Relaxed structures from a DFT study of AlMe2Cl adsorbed on fluorinated hexagonal La2O3(0001), with 15.0 F per nm²

They can include metastable forms and reference structures, such as a clean host or a free molecule. Learned potentials proposed many of the starting structures, and made any amorphous part.

A slab (AlC2ClF18H6La36O45), relaxed in r2SCAN+rVV10 with the first 45 atoms held:
109
Lattice="11.7859 0 0 -5.893 10.2069 0 0 0 32" pbc="T T F"
O 1.963 1.134 5
O 5.891 1.134 5
O 9.82 1.134 5
O -0.001 4.536 5
O 3.927 4.536 5
O 7.856 4.536 5
O -1.966 7.938 5
O 1.963 7.938 5
O 5.891 7.938 5
La -0.001 2.267 5.603
La 3.928 2.267 5.603
La 7.856 2.267 5.603
La -1.965 5.67 5.603
La 1.963 5.67 5.603
La 5.892 5.67 5.603
La -3.93 9.072 5.603
La -0.001 9.072 5.603
La 3.928 9.072 5.603
O 3.926 0 7.106
O 7.855 0 7.106
O 11.784 0 7.106
O 1.962 3.402 7.106
O 5.891 3.402 7.106
O 9.82 3.402 7.106
O -0.002 6.805 7.106
O 3.926 6.805 7.106
O 7.855 6.805 7.106
La 1.96 1.131 8.585
La 5.888 1.131 8.585
La 9.817 1.131 8.585
La -0.005 4.533 8.585
La 3.924 4.533 8.585
La 7.853 4.533 8.585
La -1.969 7.936 8.585
La 1.96 7.936 8.585
La 5.888 7.936 8.585
O -0.004 2.265 9.241
O 3.924 2.265 9.241
O 7.853 2.265 9.241
O -1.968 5.668 9.241
O 1.96 5.668 9.241
O 5.889 5.668 9.241
O -3.933 9.07 9.241
O -0.004 9.07 9.241
O 3.924 9.07 9.241
O 2.012 1.107 10.957
O -2.038 7.906 10.972
O 5.879 7.988 10.976
O 9.706 1.031 11.095
O 5.899 1.291 11.131
O 3.966 4.531 11.149
O -0.021 4.57 11.115
O 1.985 7.901 11.118
O 7.932 4.475 11.159
La 0.013 2.173 11.739
La 3.822 2.264 11.668
La -1.919 5.744 11.713
La 5.966 5.785 11.738
La 3.937 8.976 11.697
La -3.939 9.093 11.722
La -0.092 9.092 11.721
La 7.905 2.246 11.754
La 1.961 5.633 11.751
O 1.718 3.045 13.155
O -0.304 7.209 13.193
O 4.46 6.752 13.269
O 0.332 0.005 13.368
O -4.071 7.255 13.374
O -2.055 10.076 13.389
O -1.374 2.839 13.499
O 1.207 9.949 13.478
F 6.204 4.417 13.775
F 4.33 2.633 14.071
F 3.684 9.234 14.149
F -2.152 5.355 14.218
O 1.935 5.739 14.162
F 7.768 2.437 14.387
La 2.153 1.234 14.741
La -2.074 7.822 14.739
La 0.129 4.315 14.8
La 5.851 8.155 14.793
La 3.95 4.981 14.945
La 1.616 7.938 14.859
La 5.873 0.963 15.006
La 9.908 1.238 15.125
La 7.834 4.62 15.639
F -3.891 9.188 15.602
F 0.21 2.115 15.814
F 2.28 3.58 15.868
F 5.929 5.997 15.94
F -0.15 6.423 15.887
F -0.302 9.012 15.864
F 3.568 7.146 15.97
F 7.917 0.265 16.111
F 9.762 3.431 16.218
F 3.898 1.022 16.25
F 5.803 3.204 16.335
F 5.203 9.819 16.287
F -3.215 6.616 16.392
H 4.18 5.386 17.952
H 3.092 3.99 18.141
H 6.47 0.774 18.209
Al 5.547 3.185 18.157
C 4.056 4.41 18.439
Cl 7.492 4.227 18.518
H 4.771 0.788 18.685
C 5.708 1.343 18.755
H 3.975 4.645 19.506
H 6.029 1.322 19.801

A slab (AlC2ClF18H6La36O45), relaxed in r2SCAN+rVV10 with the first 45 atoms held:
109
Lattice="11.7859 0 0 -5.893 10.2069 0 0 0 32" pbc="T T F"
O 1.963 1.134 5
O 5.891 1.134 5
O 9.82 1.134 5
O -0.001 4.536 5
O 3.927 4.536 5
O 7.856 4.536 5
O -1.966 7.938 5
O 1.963 7.938 5
O 5.891 7.938 5
La -0.001 2.267 5.603
La 3.928 2.267 5.603
La 7.856 2.267 5.603
La -1.965 5.67 5.603
La 1.963 5.67 5.603
La 5.892 5.67 5.603
La -3.93 9.072 5.603
La -0.001 9.072 5.603
La 3.928 9.072 5.603
O 3.926 0 7.106
O 7.855 0 7.106
O 11.784 0 7.106
O 1.962 3.402 7.106
O 5.891 3.402 7.106
O 9.82 3.402 7.106
O -0.002 6.805 7.106
O 3.926 6.805 7.106
O 7.855 6.805 7.106
La 1.96 1.131 8.585
La 5.888 1.131 8.585
La 9.817 1.131 8.585
La -0.005 4.533 8.585
La 3.924 4.533 8.585
La 7.853 4.533 8.585
La -1.969 7.936 8.585
La 1.96 7.936 8.585
La 5.888 7.936 8.585
O -0.004 2.265 9.241
O 3.924 2.265 9.241
O 7.853 2.265 9.241
O -1.968 5.668 9.241
O 1.96 5.668 9.241
O 5.889 5.668 9.241
O -3.933 9.07 9.241
O -0.004 9.07 9.241
O 3.924 9.07 9.241
O 2.009 1.106 10.956
O -2.039 7.893 10.979
O 5.873 7.995 10.973
O 9.701 1.039 11.117
O 5.893 1.274 11.123
O 3.967 4.526 11.145
O 7.939 4.479 11.141
O -0.01 4.573 11.109
O 1.981 7.905 11.127
La 0.021 2.184 11.743
La 3.82 2.263 11.668
La 7.881 2.257 11.739
La -1.911 5.728 11.726
La 5.97 5.787 11.721
La 3.937 8.98 11.692
La -3.938 9.092 11.721
La -0.095 9.088 11.738
La 1.969 5.635 11.756
O 1.745 3.033 13.164
O -0.319 7.185 13.205
O 4.467 6.727 13.259
O 0.29 0.029 13.39
O -4.075 7.268 13.387
O -2.128 9.99 13.379
O -1.33 2.909 13.503
O 1.151 9.915 13.54
F 6.213 4.34 13.669
F 4.315 2.54 14.069
F 3.657 9.207 14.147
O 1.943 5.726 14.166
F 7.825 2.389 14.323
F -2.2 5.38 14.291
La -2.074 7.847 14.703
La 2.161 1.212 14.756
La 0.142 4.321 14.82
La 5.827 8.143 14.786
La 3.988 4.923 14.912
La 1.614 7.918 14.885
La 5.907 0.989 15.127
La 9.953 1.223 15.077
La 7.781 4.482 15.633
F -3.909 9.142 15.627
F 0.229 2.118 15.822
F 2.325 3.582 15.899
F 5.984 5.984 15.867
F -0.165 6.414 15.909
F -0.294 8.989 15.902
F 3.6 7.088 15.962
F 5.887 3.225 16.143
F 7.968 0.313 16.152
F 9.733 3.368 16.231
F 3.884 0.898 16.27
F 5.199 9.819 16.276
F -3.215 6.649 16.581
H 5.826 7.535 18.11
H -4.925 8.954 18.27
Al -3.496 6.822 18.387
Cl 7.717 4.65 18.553
C 6.71 7.93 18.622
H -0.997 6.441 18.776
H -1.364 8.164 18.77
C -1.729 7.186 19.103
H 6.437 8.001 19.679
H -1.711 7.2 20.196

A slab (AlC2ClF18H6La36O45), relaxed in r2SCAN+rVV10 with the first 45 atoms held:
109
Lattice="11.7859 0 0 -5.893 10.2069 0 0 0 32" pbc="T T F"
O 1.963 1.134 5
O 5.891 1.134 5
O 9.82 1.134 5
O -0.001 4.536 5
O 3.927 4.536 5
O 7.856 4.536 5
O -1.966 7.938 5
O 1.963 7.938 5
O 5.891 7.938 5
La -0.001 2.267 5.603
La 3.928 2.267 5.603
La 7.856 2.267 5.603
La -1.965 5.67 5.603
La 1.963 5.67 5.603
La 5.892 5.67 5.603
La -3.93 9.072 5.603
La -0.001 9.072 5.603
La 3.928 9.072 5.603
O 3.926 0 7.106
O 7.855 0 7.106
O 11.784 0 7.106
O 1.962 3.402 7.106
O 5.891 3.402 7.106
O 9.82 3.402 7.106
O -0.002 6.805 7.106
O 3.926 6.805 7.106
O 7.855 6.805 7.106
La 1.96 1.131 8.585
La 5.888 1.131 8.585
La 9.817 1.131 8.585
La -0.005 4.533 8.585
La 3.924 4.533 8.585
La 7.853 4.533 8.585
La -1.969 7.936 8.585
La 1.96 7.936 8.585
La 5.888 7.936 8.585
O -0.004 2.265 9.241
O 3.924 2.265 9.241
O 7.853 2.265 9.241
O -1.968 5.668 9.241
O 1.96 5.668 9.241
O 5.889 5.668 9.241
O -3.933 9.07 9.241
O -0.004 9.07 9.241
O 3.924 9.07 9.241
O 2.011 1.104 10.956
O -2.035 7.906 10.975
O 5.886 7.988 10.974
O 9.708 1.032 11.092
O 5.891 1.292 11.132
O 3.962 4.53 11.14
O -0.016 4.574 11.118
O 1.982 7.901 11.117
O 7.928 4.479 11.167
La 0.011 2.173 11.739
La 7.903 2.242 11.741
La 3.814 2.267 11.677
La -1.918 5.742 11.709
La 5.951 5.787 11.743
La 3.939 8.972 11.693
La -3.937 9.092 11.723
La -0.09 9.094 11.715
La 1.972 5.634 11.759
O 1.708 3.035 13.15
O 4.442 6.789 13.245
O -0.287 7.22 13.199
O 0.337 0.006 13.359
O -4.061 7.235 13.387
O -2.058 10.084 13.388
O -1.375 2.856 13.505
O 1.207 9.957 13.473
F 6.159 4.439 13.793
F 4.308 2.653 14.096
F 3.668 9.27 14.139
F -2.126 5.366 14.212
O 1.95 5.729 14.181
F 7.756 2.466 14.331
La -2.068 7.838 14.741
La 2.138 1.233 14.756
La 0.14 4.318 14.797
La 1.615 7.94 14.836
La 5.826 8.175 14.775
La 5.863 0.976 14.983
La 3.939 4.988 15.039
La 9.883 1.255 15.12
La 7.837 4.655 15.567
F -3.902 9.174 15.605
F 0.177 2.126 15.819
F 2.25 3.542 15.844
F 5.975 6.037 15.929
F -0.143 6.429 15.883
F 3.59 7.207 15.938
F -0.282 9.021 15.856
F 7.889 0.363 16.139
F 3.902 0.982 16.241
F 9.684 3.419 16.26
F 5.193 9.841 16.276
F 5.933 3.178 16.352
F -3.146 6.593 16.413
Cl 4.029 4.689 18.137
Al 5.791 3.393 18.169
H 7.431 5.505 18.234
H 8.385 4.002 18.327
C 7.41 4.456 18.549
H 6.378 0.944 18.579
H 4.632 1.169 18.704
C 5.596 1.624 18.939
H 7.405 4.518 19.645
H 5.693 1.649 20.028

A slab (AlC2ClF18H6La36O45), relaxed in r2SCAN+rVV10 with the first 45 atoms held:
109
Lattice="11.7859 0 0 -5.893 10.2069 0 0 0 32" pbc="T T F"
O 1.963 1.134 5
O 5.891 1.134 5
O 9.82 1.134 5
O -0.001 4.536 5
O 3.927 4.536 5
O 7.856 4.536 5
O -1.966 7.938 5
O 1.963 7.938 5
O 5.891 7.938 5
La -0.001 2.267 5.603
La 3.928 2.267 5.603
La 7.856 2.267 5.603
La -1.965 5.67 5.603
La 1.963 5.67 5.603
La 5.892 5.67 5.603
La -3.93 9.072 5.603
La -0.001 9.072 5.603
La 3.928 9.072 5.603
O 3.926 0 7.106
O 7.855 0 7.106
O 11.784 0 7.106
O 1.962 3.402 7.106
O 5.891 3.402 7.106
O 9.82 3.402 7.106
O -0.002 6.805 7.106
O 3.926 6.805 7.106
O 7.855 6.805 7.106
La 1.96 1.131 8.585
La 5.888 1.131 8.585
La 9.817 1.131 8.585
La -0.005 4.533 8.585
La 3.924 4.533 8.585
La 7.853 4.533 8.585
La -1.969 7.936 8.585
La 1.96 7.936 8.585
La 5.888 7.936 8.585
O -0.004 2.265 9.241
O 3.924 2.265 9.241
O 7.853 2.265 9.241
O -1.968 5.668 9.241
O 1.96 5.668 9.241
O 5.889 5.668 9.241
O -3.933 9.07 9.241
O -0.004 9.07 9.241
O 3.924 9.07 9.241
O 2.009 1.106 10.956
O -2.039 7.893 10.979
O 5.873 7.995 10.973
O 9.701 1.039 11.117
O 5.893 1.274 11.122
O 3.966 4.526 11.144
O 7.939 4.479 11.141
O -0.01 4.573 11.109
O 1.981 7.906 11.127
La 0.021 2.184 11.743
La 3.82 2.263 11.668
La 7.881 2.256 11.739
La -1.912 5.728 11.726
La 5.97 5.787 11.72
La 3.937 8.98 11.692
La -3.938 9.092 11.721
La -0.095 9.088 11.738
La 1.969 5.635 11.756
O 1.744 3.033 13.163
O -0.32 7.185 13.205
O 4.466 6.727 13.258
O 0.29 0.029 13.389
O -4.076 7.268 13.386
O -2.128 9.99 13.378
O -1.331 2.908 13.502
O 1.151 9.915 13.54
F 6.213 4.339 13.669
F 4.314 2.54 14.069
F 3.656 9.206 14.147
O 1.942 5.726 14.166
F 7.824 2.389 14.324
F -2.201 5.38 14.291
La -2.075 7.846 14.702
La 2.16 1.212 14.757
La 0.141 4.321 14.82
La 5.827 8.143 14.787
La 3.986 4.923 14.912
La 1.614 7.918 14.886
La 5.906 0.989 15.128
La 9.952 1.222 15.077
La 7.78 4.482 15.633
F -3.908 9.143 15.627
F 0.228 2.119 15.82
F 2.324 3.583 15.899
F 5.983 5.983 15.866
F -0.166 6.415 15.909
F -0.295 8.988 15.901
F 3.598 7.088 15.963
F 5.886 3.224 16.143
F 7.967 0.311 16.152
F 9.732 3.366 16.23
F 3.884 0.899 16.27
F 5.2 9.82 16.276
F -3.216 6.649 16.581
H 5.817 7.525 18.106
H -4.941 8.95 18.275
Al -3.501 6.823 18.385
Cl 7.721 4.649 18.554
C 6.7 7.922 18.619
H -0.997 6.465 18.775
H -1.383 8.183 18.785
C -1.737 7.198 19.107
H 6.428 7.984 19.677
H -1.723 7.202 20.2
